Relaxed crystal structures

PrNd6Se8 (Fm-3m), relaxed in r2SCAN+rVV10:
{"group": "Fm-3m", "cell": {"a": 11.871}, "sites": [["Pr", "4a", 0, 0, 0], ["Nd", "24d", 0, 0.25, 0.25], ["Se", "8c", 0.25, 0.25, 0.25], ["Se", "24e", 0.2549, 0, 0]]}

Mg6AlO8 (Fm-3m), relaxed in r2SCAN+rVV10:
{"group": "Fm-3m", "cell": {"a": 8.318}, "sites": [["Mg", "24d", 0, 0.25, 0.25], ["Al", "4a", 0, 0, 0], ["O", "8c", 0.25, 0.25, 0.25], ["O", "24e", 0.2288, 0, 0]]}

LiEr6S8 (Fm-3m), relaxed in r2SCAN+rVV10:
{"group": "Fm-3m", "cell": {"a": 10.794}, "sites": [["Li", "4a", 0, 0, 0], ["Er", "24d", 0, 0.25, 0.25], ["S", "8c", 0.25, 0.25, 0.25], ["S", "24e", 0.2466, 0, 0]]}

Y6ScS8 (Fm-3m), relaxed in r2SCAN+rVV10:
{"group": "Fm-3m", "cell": {"a": 10.946}, "sites": [["Y", "24d", 0, 0.25, 0.25], ["Sc", "4a", 0, 0, 0], ["S", "8c", 0.25, 0.25, 0.25], ["S", "24e", 0.2431, 0, 0]]}

Er6YS8 (Fm-3m), relaxed in r2SCAN+rVV10:
{"group": "Fm-3m", "cell": {"a": 10.842}, "sites": [["Er", "24d", 0, 0.25, 0.25], ["Y", "4a", 0, 0, 0], ["S", "8c", 0.25, 0.25, 0.25], ["S", "24e", 0.2537, 0, 0]]}

Nd6MgS8 (Fm-3m), relaxed in r2SCAN+rVV10:
{"group": "Fm-3m", "cell": {"a": 11.386}, "sites": [["Nd", "24d", 0, 0.25, 0.25], ["Mg", "4a", 0, 0, 0], ["S", "8c", 0.25, 0.25, 0.25], ["S", "24e", 0.2353, 0, 0]]}

Ho6YSe8 (Fm-3m), relaxed in r2SCAN+rVV10:
{"group": "Fm-3m", "cell": {"a": 11.344}, "sites": [["Ho", "24d", 0, 0.25, 0.25], ["Y", "4a", 0, 0, 0], ["Se", "8c", 0.25, 0.25, 0.25], ["Se", "24e", 0.2551, 0, 0]]}

La6TbSe8 (Fm-3m), relaxed in r2SCAN+rVV10:
{"group": "Fm-3m", "cell": {"a": 12.097}, "sites": [["La", "24d", 0, 0.25, 0.25], ["Tb", "4a", 0, 0, 0], ["Se", "8c", 0.25, 0.25, 0.25], ["Se", "24e", 0.2414, 0, 0]]}

La7Se8 (Fm-3m), relaxed in r2SCAN+rVV10:
{"group": "Fm-3m", "cell": {"a": 12.14}, "sites": [["La", "4a", 0, 0, 0], ["La", "24d", 0, 0.25, 0.25], ["Se", "8c", 0.25, 0.25, 0.25], ["Se", "24e", 0.2509, 0, 0]]}

Tb6DyTe8 (Fm-3m), relaxed in r2SCAN+rVV10:
{"group": "Fm-3m", "cell": {"a": 12.247}, "sites": [["Tb", "24d", 0, 0.25, 0.25], ["Dy", "4a", 0, 0, 0], ["Te", "8c", 0.25, 0.25, 0.25], ["Te", "24e", 0.2549, 0, 0]]}

Nd6ErTe8 (Fm-3m), relaxed in r2SCAN+rVV10:
{"group": "Fm-3m", "cell": {"a": 12.612}, "sites": [["Nd", "24d", 0, 0.25, 0.25], ["Er", "4a", 0, 0, 0], ["Te", "8c", 0.25, 0.25, 0.25], ["Te", "24e", 0.2473, 0, 0]]}

Ca6InO8 (Fm-3m), relaxed in r2SCAN+rVV10:
{"group": "Fm-3m", "cell": {"a": 9.502}, "sites": [["Ca", "24d", 0, 0.25, 0.25], ["In", "4a", 0, 0, 0], ["O", "8c", 0.25, 0.25, 0.25], ["O", "24e", 0.2284, 0, 0]]}
